Relaxed structures: Pmc21 InGaN2(100) [wurtzite (11-20)] on R3m BaTiO3(11-20)

2 cells of InGaN2(100) on 3 of BaTiO3(11-20), with [001] along [1-102]; the film is strained by +4.0% and +2.6% in the plane and −2.0% along its normal. The learned potential PET-MAD placed the film on the substrate, for up to three pairs of terminations. DFT then relaxed up to 6 Å on each side of the interface, with the rest of the substrate held and the rest of the film rigid, and the same atoms of each slab alone.

The interface (21 Ba, 28 Ga, 28 In, 56 N, 63 O and 21 Ti atoms), relaxed in r2SCAN+rVV10:
217
Lattice="0.0153 5.6645 0 -12.0047 0 0 0 0 56" pbc="T T F"
O -10.03 4.232 7.013
O -6.028 4.232 7.013
O -2.026 4.232 7.013
Ba -8.007 5.642 8.045
Ba -4.006 5.642 8.045
Ba -0.004 5.642 8.045
O -8.044 2.667 8.188
O -4.043 2.667 8.188
O -0.041 2.667 8.188
Ti -10 3.031 8.268
Ti -5.999 3.031 8.268
Ti -1.997 3.031 8.268
O -10.047 1.244 9.529
O -6.046 1.244 9.529
O -2.044 1.244 9.529
O -10.034 4.158 9.68
O -6.033 4.158 9.68
O -2.031 4.158 9.68
Ti -9.947 0.079 10.987
Ti -5.945 0.079 10.987
Ti -1.943 0.079 10.987
Ba -7.998 2.823 11.043
Ba -3.997 2.823 11.043
Ba 0.005 2.823 11.043
O -8.064 5.612 10.99
O -4.062 5.612 10.99
O -0.061 5.612 10.99
O -10.043 1.338 12.408
O -6.042 1.338 12.408
O -2.04 1.338 12.408
O -10.036 4.17 12.443
O -6.034 4.17 12.443
O -2.032 4.17 12.443
O -8.064 2.771 13.839
O -4.062 2.771 13.839
O -0.06 2.771 13.839
Ti -9.958 2.886 13.839
Ti -5.956 2.886 13.839
Ti -1.955 2.886 13.839
Ba -7.99 5.661 13.839
Ba -3.989 5.661 13.839
Ba 0.013 5.661 13.839
O -10.036 4.17 15.235
O -6.034 4.17 15.235
O -2.032 4.17 15.235
O -10.043 1.338 15.27
O -6.042 1.338 15.27
O -2.04 1.338 15.27
Ti -9.966 0.054 16.666
Ti -5.964 0.054 16.666
Ti -1.962 0.054 16.666
Ba -7.998 2.829 16.666
Ba -3.997 2.829 16.666
Ba 0.005 2.829 16.666
O -8.056 5.604 16.666
O -4.054 5.604 16.666
O -0.053 5.604 16.666
O -10.043 1.338 18.062
O -6.042 1.338 18.062
O -2.04 1.338 18.062
O -10.036 4.17 18.097
O -6.034 4.17 18.097
O -2.032 4.17 18.097
O -8.064 2.771 19.493
O -4.062 2.771 19.493
O -0.06 2.771 19.493
Ti -9.958 2.886 19.493
Ti -5.956 2.886 19.493
Ti -1.955 2.886 19.493
Ba -7.99 5.661 19.493
Ba -3.989 5.661 19.493
Ba 0.013 5.661 19.493
O -10.044 1.344 20.898
O -10.032 4.185 20.907
O -6.032 4.164 20.88
O -2.035 4.164 20.858
O -6.047 1.344 20.952
O -2.044 1.34 20.977
Ba -7.981 2.82 22.27
Ba -3.998 2.804 22.317
Ba 0.001 2.826 22.267
O -8.068 5.605 22.319
O -4.074 5.618 22.328
O -0.071 5.61 22.344
Ti -9.922 5.654 22.307
Ti -1.941 0.046 22.375
Ti -5.931 0.075 22.351
O -10.031 1.44 23.627
O -2.104 4.079 23.632
O -5.993 4.197 23.729
O -6.066 1.294 23.801
O -10.053 4.348 23.802
O -2.051 1.215 23.853
Ti -9.926 2.723 24.974
O -8.091 2.802 24.957
O -0.049 2.787 24.952
Ti -1.863 2.933 25.069
Ti -5.992 2.972 25.078
Ba -8.023 0.025 25.229
O -4.145 2.705 25.228
Ba -11.897 0.038 25.285
Ba -3.984 5.562 25.314
O -1.754 4.362 26.18
O -10.162 1.607 26.376
O -6.321 4.079 26.483
N -1.899 1.912 27.607
N -9.352 4.639 27.561
N -7.652 1.736 27.725
Ga -7.662 3.651 27.875
Ga -9.37 0.917 27.964
Ga -1.967 3.835 27.986
N -3.591 4.853 27.978
Ga -3.379 0.988 28.314
In -0.604 1.033 29.249
In -10.555 3.824 29.193
N -0.687 4.455 29.344
In -6.645 0.941 29.384
N -10.52 1.595 29.397
In -4.718 3.87 29.433
N -6.785 4.412 29.476
N -4.594 1.693 29.571
N -7.82 1.801 31.038
N -1.756 1.821 30.962
Ga -1.664 3.838 31.029
N -9.534 4.631 30.98
Ga -9.605 0.969 31.058
Ga -3.561 0.989 31.131
Ga -7.738 3.798 31.065
N -3.455 4.669 31.069
In -6.681 0.982 32.671
In -0.679 0.982 32.671
N -10.569 1.6 32.67
N -4.566 1.6 32.67
In -10.621 3.824 32.668
In -4.619 3.824 32.668
N -6.73 4.425 32.669
N -0.728 4.425 32.669
Ga -9.611 0.996 34.307
Ga -3.609 0.996 34.307
N -7.813 1.825 34.308
N -1.811 1.825 34.308
Ga -7.695 3.819 34.307
Ga -1.693 3.819 34.307
N -9.489 4.659 34.306
N -3.487 4.659 34.306
In -6.681 0.982 35.947
In -0.679 0.982 35.947
N -10.569 1.6 35.945
N -4.566 1.6 35.945
In -10.621 3.824 35.944
In -4.619 3.824 35.944
N -6.73 4.425 35.945
N -0.728 4.425 35.945
Ga -9.611 0.996 37.583
Ga -3.609 0.996 37.583
N -7.813 1.825 37.584
N -1.811 1.825 37.584
Ga -7.695 3.819 37.583
Ga -1.693 3.819 37.583
N -9.489 4.659 37.582
N -3.487 4.659 37.582
In -6.681 0.982 39.222
In -0.679 0.982 39.222
N -10.569 1.6 39.221
N -4.566 1.6 39.221
In -10.621 3.824 39.22
In -4.619 3.824 39.22
N -6.73 4.425 39.22
N -0.728 4.425 39.22
Ga -9.611 0.996 40.859
Ga -3.609 0.996 40.859
N -7.813 1.825 40.86
N -1.811 1.825 40.86
Ga -7.695 3.819 40.859
Ga -1.693 3.819 40.859
N -9.489 4.659 40.858
N -3.487 4.659 40.858
In -6.681 0.982 42.498
In -0.679 0.982 42.498
N -10.569 1.6 42.497
N -4.566 1.6 42.497
In -10.621 3.824 42.496
In -4.619 3.824 42.496
N -6.73 4.425 42.496
N -0.728 4.425 42.496
Ga -9.611 0.996 44.135
Ga -3.609 0.996 44.135
N -7.813 1.825 44.136
N -1.811 1.825 44.136
Ga -7.695 3.819 44.135
Ga -1.693 3.819 44.135
N -9.489 4.659 44.134
N -3.487 4.659 44.134
In -6.683 0.986 45.759
In -0.681 0.986 45.759
N -10.565 1.595 45.762
N -4.562 1.595 45.762
In -10.623 3.82 45.753
In -4.621 3.82 45.753
N -6.74 4.426 45.76
N -0.738 4.426 45.76
Ga -9.613 1 47.439
Ga -3.61 1 47.439
Ga -7.695 3.833 47.437
Ga -1.693 3.833 47.437
N -7.822 1.833 47.453
N -1.82 1.833 47.453
N -9.485 4.664 47.451
N -3.483 4.664 47.451
In -6.528 0.869 48.87
In -0.525 0.869 48.87
In -10.779 3.698 48.866
In -4.777 3.698 48.866
N -10.593 1.645 48.976
N -4.591 1.645 48.976
N -6.709 4.481 48.967
N -0.707 4.481 48.967

The strained slab of Pmc21 InGaN2(100) [wurtzite (11-20)] alone (28 Ga, 28 In and 56 N atoms), relaxed in r2SCAN+rVV10:
112
Lattice="0.0153 5.6645 0 -12.0047 0 0 0 0 34.56" pbc="T T F"
N -7.83 1.908 6.69
N -1.828 1.908 6.69
N -9.457 4.742 6.687
N -3.455 4.742 6.687
Ga -9.36 0.897 6.985
Ga -3.358 0.897 6.985
Ga -7.929 3.729 6.984
Ga -1.927 3.729 6.984
In -6.637 1.009 8.219
In -0.635 1.009 8.219
In -10.65 3.842 8.216
In -4.648 3.842 8.216
N -10.565 1.631 8.326
N -4.563 1.631 8.326
N -6.722 4.461 8.325
N -0.72 4.461 8.325
N -7.789 1.823 9.928
N -1.786 1.823 9.928
N -9.497 4.658 9.925
N -3.495 4.658 9.925
Ga -9.586 0.993 9.973
Ga -3.583 0.993 9.973
Ga -7.703 3.822 9.972
Ga -1.701 3.823 9.972
In -6.675 0.988 11.573
In -0.673 0.988 11.573
N -10.563 1.605 11.572
N -4.56 1.605 11.572
In -10.615 3.83 11.57
In -4.613 3.83 11.57
N -6.724 4.431 11.571
N -0.721 4.431 11.571
Ga -9.605 1.001 13.209
Ga -3.603 1.001 13.209
N -7.807 1.83 13.21
N -1.805 1.83 13.21
Ga -7.689 3.825 13.209
Ga -1.687 3.825 13.209
N -9.483 4.664 13.208
N -3.481 4.664 13.208
In -6.675 0.988 14.849
In -0.673 0.988 14.849
N -10.563 1.605 14.847
N -4.56 1.605 14.847
In -10.615 3.83 14.846
In -4.613 3.83 14.846
N -6.724 4.431 14.847
N -0.721 4.431 14.847
Ga -9.605 1.001 16.485
Ga -3.603 1.001 16.485
N -7.807 1.83 16.486
N -1.805 1.83 16.486
Ga -7.689 3.825 16.485
Ga -1.687 3.825 16.485
N -9.483 4.664 16.484
N -3.481 4.664 16.484
In -6.675 0.988 18.125
In -0.673 0.988 18.125
N -10.563 1.605 18.123
N -4.56 1.605 18.123
In -10.615 3.83 18.122
In -4.613 3.83 18.122
N -6.724 4.431 18.122
N -0.721 4.431 18.122
Ga -9.605 1.001 19.761
Ga -3.603 1.001 19.761
N -7.807 1.83 19.762
N -1.805 1.83 19.762
Ga -7.689 3.825 19.761
Ga -1.687 3.825 19.761
N -9.483 4.664 19.76
N -3.481 4.664 19.76
In -6.675 0.988 21.4
In -0.673 0.988 21.4
N -10.563 1.605 21.399
N -4.56 1.605 21.399
In -10.615 3.83 21.398
In -4.613 3.83 21.398
N -6.724 4.431 21.398
N -0.721 4.431 21.398
Ga -9.605 1.001 23.037
Ga -3.603 1.001 23.037
N -7.807 1.83 23.038
N -1.805 1.83 23.038
Ga -7.689 3.825 23.036
Ga -1.687 3.825 23.036
N -9.483 4.664 23.036
N -3.481 4.664 23.036
In -6.677 0.992 24.661
In -0.675 0.992 24.661
N -10.558 1.6 24.664
N -4.556 1.6 24.664
In -10.617 3.826 24.655
In -4.615 3.826 24.655
N -6.734 4.431 24.662
N -0.732 4.431 24.662
Ga -9.606 1.005 26.341
Ga -3.604 1.005 26.341
Ga -7.689 3.838 26.339
Ga -1.687 3.838 26.339
N -7.816 1.839 26.355
N -1.814 1.839 26.355
N -9.479 4.669 26.353
N -3.477 4.669 26.353
In -6.522 0.874 27.772
In -0.519 0.874 27.772
In -10.773 3.704 27.768
In -4.771 3.704 27.768
N -10.587 1.65 27.878
N -4.585 1.65 27.878
N -6.703 4.487 27.869
N -0.701 4.487 27.869

The interface (21 Ba, 28 Ga, 28 In, 56 N, 63 O and 21 Ti atoms), relaxed in r2SCAN+rVV10:
217
Lattice="0.0153 5.6645 0 -12.0047 0 0 0 0 56" pbc="T T F"
O -10.03 4.232 6.818
O -6.028 4.232 6.818
O -2.026 4.232 6.818
Ba -8.007 5.642 7.85
Ba -4.006 5.642 7.85
Ba -0.004 5.642 7.85
O -8.044 2.667 7.994
O -4.043 2.667 7.994
O -0.041 2.667 7.994
Ti -10 3.031 8.073
Ti -5.999 3.031 8.073
Ti -1.997 3.031 8.073
O -10.047 1.244 9.334
O -6.046 1.244 9.334
O -2.044 1.244 9.334
O -10.034 4.158 9.485
O -6.033 4.158 9.485
O -2.031 4.158 9.485
Ti -9.947 0.079 10.792
Ti -5.945 0.079 10.792
Ti -1.943 0.079 10.792
Ba -7.998 2.823 10.848
Ba -3.997 2.823 10.848
Ba 0.005 2.823 10.848
O -8.064 5.612 10.795
O -4.062 5.612 10.795
O -0.061 5.612 10.795
O -10.043 1.338 12.213
O -6.042 1.338 12.213
O -2.04 1.338 12.213
O -10.036 4.17 12.248
O -6.034 4.17 12.248
O -2.032 4.17 12.248
O -8.064 2.771 13.644
O -4.062 2.771 13.644
O -0.06 2.771 13.644
Ti -9.958 2.886 13.644
Ti -5.956 2.886 13.644
Ti -1.955 2.886 13.644
Ba -7.99 5.661 13.644
Ba -3.989 5.661 13.644
Ba 0.013 5.661 13.644
O -10.036 4.17 15.04
O -6.034 4.17 15.04
O -2.032 4.17 15.04
O -10.043 1.338 15.075
O -6.042 1.338 15.075
O -2.04 1.338 15.075
Ti -9.966 0.054 16.471
Ti -5.964 0.054 16.471
Ti -1.962 0.054 16.471
Ba -7.998 2.829 16.471
Ba -3.997 2.829 16.471
Ba 0.005 2.829 16.471
O -8.056 5.604 16.471
O -4.054 5.604 16.471
O -0.053 5.604 16.471
O -10.043 1.338 17.867
O -6.042 1.338 17.867
O -2.04 1.338 17.867
O -10.036 4.17 17.902
O -6.034 4.17 17.902
O -2.032 4.17 17.902
O -8.064 2.771 19.298
O -4.062 2.771 19.298
O -0.06 2.771 19.298
Ti -9.958 2.886 19.298
Ti -5.956 2.886 19.298
Ti -1.955 2.886 19.298
Ba -7.99 5.661 19.298
Ba -3.989 5.661 19.298
Ba 0.013 5.661 19.298
O -6.04 1.342 20.704
O -10.04 4.173 20.654
O -6.031 4.181 20.723
O -2.033 4.167 20.679
O -10.046 1.35 20.78
O -2.052 1.346 20.766
Ba -7.99 2.825 22.066
Ba -3.986 2.81 22.08
Ba -0.011 2.795 22.095
O -8.075 5.612 22.143
Ti -5.926 5.644 22.131
O -4.073 5.595 22.14
O -0.077 5.625 22.137
Ti -9.939 0.058 22.172
Ti -1.933 0.061 22.16
O -6.031 1.46 23.42
O -10.104 4.08 23.378
O -1.977 4.156 23.488
O -2.088 1.254 23.633
O -10.052 1.201 23.669
O -6.055 4.379 23.654
Ti -5.951 2.7 24.778
O -8.063 2.8 24.776
O -4.073 2.809 24.803
Ti -9.916 2.958 24.778
Ti -1.99 2.962 24.854
O -0.101 2.668 24.993
Ba -4.042 0.017 25.093
Ba -7.956 0.049 25.23
Ba -0.048 5.528 25.201
O -9.896 4.299 25.977
O -6.081 1.549 26.135
O -2.229 4.131 26.196
N -9.497 1.708 27.834
N -5.542 4.51 27.813
N -3.409 1.606 27.898
In -3.513 3.722 27.943
In -9.751 3.817 28.038
In -5.429 0.975 28.073
N -11.695 4.659 28.109
In -11.432 1.042 28.283
Ga -8.511 1.088 29.446
Ga -6.568 3.914 29.398
N -8.374 4.754 29.414
Ga -2.547 1.055 29.521
N -6.737 1.921 29.476
N -2.453 4.735 29.541
N -0.776 1.972 29.592
Ga -0.665 3.972 29.594
N -9.489 1.699 31.131
In -9.523 3.937 31.137
N -5.707 4.523 31.148
In -11.611 1.087 31.244
In -5.642 1.082 31.18
N -3.525 1.692 31.18
In -3.594 3.916 31.173
N -11.652 4.539 31.234
Ga -8.568 1.103 32.804
Ga -2.565 1.103 32.804
N -6.77 1.932 32.806
N -0.768 1.932 32.806
Ga -6.652 3.926 32.804
Ga -0.65 3.926 32.804
N -8.446 4.766 32.803
N -2.444 4.766 32.803
In -11.64 1.089 34.444
In -5.638 1.089 34.444
N -9.525 1.707 34.443
N -3.523 1.707 34.443
In -9.578 3.931 34.441
In -3.576 3.931 34.441
N -11.689 4.532 34.442
N -5.687 4.532 34.442
Ga -8.568 1.103 36.08
Ga -2.565 1.103 36.08
N -6.77 1.932 36.081
N -0.768 1.932 36.081
Ga -6.652 3.926 36.08
Ga -0.65 3.926 36.08
N -8.446 4.766 36.079
N -2.444 4.766 36.079
In -11.64 1.089 37.72
In -5.638 1.089 37.72
N -9.525 1.707 37.718
N -3.523 1.707 37.718
In -9.578 3.931 37.717
In -3.576 3.931 37.717
N -11.689 4.532 37.718
N -5.687 4.532 37.718
Ga -8.568 1.103 39.356
Ga -2.565 1.103 39.356
N -6.77 1.932 39.357
N -0.768 1.932 39.357
Ga -6.652 3.926 39.356
Ga -0.65 3.926 39.356
N -8.446 4.766 39.355
N -2.444 4.766 39.355
In -11.64 1.089 40.995
In -5.638 1.089 40.995
N -9.525 1.707 40.994
N -3.523 1.707 40.994
In -9.578 3.931 40.993
In -3.576 3.931 40.993
N -11.689 4.532 40.993
N -5.687 4.532 40.993
Ga -8.568 1.103 42.632
Ga -2.565 1.103 42.632
N -6.77 1.932 42.633
N -0.768 1.932 42.633
Ga -6.652 3.926 42.632
Ga -0.65 3.926 42.632
N -8.446 4.766 42.631
N -2.444 4.766 42.631
In -11.64 1.089 44.271
In -5.638 1.089 44.271
N -9.525 1.707 44.27
N -3.523 1.707 44.27
In -9.578 3.931 44.269
In -3.576 3.931 44.269
N -11.689 4.532 44.269
N -5.687 4.532 44.269
Ga -8.549 1.095 45.866
Ga -2.547 1.095 45.866
N -6.75 1.927 45.918
N -0.748 1.927 45.918
Ga -6.665 3.926 45.866
Ga -0.663 3.926 45.866
N -8.462 4.758 45.917
N -2.459 4.758 45.917
N -9.525 1.733 47.519
N -3.523 1.733 47.519
N -11.688 4.564 47.519
N -5.686 4.564 47.519
In -11.602 1.122 47.627
In -5.6 1.122 47.627
In -9.615 3.955 47.625
In -3.613 3.955 47.625
Ga -8.326 1.018 48.862
Ga -2.324 1.018 48.862
Ga -6.891 3.85 48.861
Ga -0.888 3.85 48.861
N -6.795 2.027 49.158
N -0.792 2.027 49.158
N -8.42 4.861 49.156
N -2.417 4.861 49.156

The strained slab of Pmc21 InGaN2(100) [wurtzite (11-20)] alone (28 Ga, 28 In and 56 N atoms), relaxed in r2SCAN+rVV10:
112
Lattice="0.0153 5.6645 0 -12.0047 0 0 0 0 34.56" pbc="T T F"
N -9.573 1.743 6.693
N -3.57 1.743 6.693
N -11.674 4.577 6.695
N -5.672 4.577 6.695
In -11.514 0.974 6.774
In -5.511 0.973 6.774
In -9.735 3.805 6.774
In -3.732 3.805 6.774
Ga -8.584 1.106 8.223
Ga -2.582 1.106 8.223
N -6.795 1.941 8.203
N -0.793 1.942 8.203
Ga -6.662 3.939 8.224
Ga -0.66 3.939 8.224
N -8.45 4.773 8.202
N -2.447 4.773 8.202
In -11.658 1.096 9.893
In -5.656 1.096 9.893
N -9.536 1.704 9.906
N -3.534 1.704 9.906
In -9.591 3.93 9.893
In -3.588 3.93 9.893
N -11.712 4.534 9.907
N -5.71 4.534 9.907
Ga -8.582 1.103 11.523
Ga -2.579 1.103 11.523
N -6.784 1.932 11.524
N -0.781 1.932 11.524
Ga -6.666 3.927 11.523
Ga -0.663 3.927 11.523
N -8.46 4.766 11.522
N -2.458 4.766 11.522
In -11.654 1.09 13.162
In -5.651 1.09 13.162
N -9.539 1.707 13.161
N -3.537 1.707 13.161
In -9.592 3.932 13.16
In -3.589 3.932 13.16
N -11.703 4.533 13.16
N -5.7 4.533 13.16
Ga -8.582 1.103 14.799
Ga -2.579 1.103 14.799
N -6.784 1.932 14.8
N -0.781 1.932 14.8
Ga -6.666 3.927 14.799
Ga -0.663 3.927 14.799
N -8.46 4.766 14.798
N -2.458 4.766 14.798
In -11.654 1.09 16.438
In -5.651 1.09 16.438
N -9.539 1.707 16.437
N -3.537 1.707 16.437
In -9.592 3.932 16.435
In -3.589 3.932 16.435
N -11.703 4.533 16.436
N -5.7 4.533 16.436
Ga -8.582 1.103 18.075
Ga -2.579 1.103 18.075
N -6.784 1.932 18.076
N -0.781 1.932 18.076
Ga -6.666 3.927 18.074
Ga -0.663 3.927 18.074
N -8.46 4.766 18.074
N -2.458 4.766 18.074
In -11.654 1.09 19.714
In -5.651 1.09 19.714
N -9.539 1.707 19.713
N -3.537 1.707 19.713
In -9.592 3.932 19.711
In -3.589 3.932 19.711
N -11.703 4.533 19.712
N -5.7 4.533 19.712
N -8.46 4.766 21.349
N -2.458 4.766 21.349
Ga -8.582 1.103 21.35
Ga -2.579 1.103 21.35
N -6.784 1.932 21.352
N -0.781 1.932 21.352
Ga -6.666 3.927 21.35
Ga -0.663 3.927 21.35
In -11.654 1.09 22.99
In -5.651 1.09 22.99
N -9.539 1.707 22.988
N -3.537 1.707 22.988
In -9.592 3.932 22.987
In -3.589 3.932 22.987
N -11.703 4.533 22.988
N -5.7 4.533 22.988
Ga -8.563 1.095 24.585
Ga -2.56 1.095 24.585
N -6.764 1.927 24.637
N -0.762 1.927 24.637
Ga -6.679 3.926 24.585
Ga -0.676 3.926 24.585
N -8.476 4.758 24.636
N -2.473 4.758 24.636
N -9.539 1.734 26.238
N -3.537 1.734 26.238
N -11.702 4.564 26.238
N -5.7 4.564 26.238
In -11.616 1.122 26.346
In -5.614 1.122 26.346
In -9.629 3.955 26.344
In -3.626 3.955 26.344
Ga -8.34 1.018 27.58
Ga -2.338 1.018 27.58
Ga -6.904 3.85 27.58
Ga -0.902 3.85 27.58
N -6.808 2.027 27.877
N -0.806 2.027 27.877
N -8.433 4.861 27.874
N -2.431 4.861 27.874
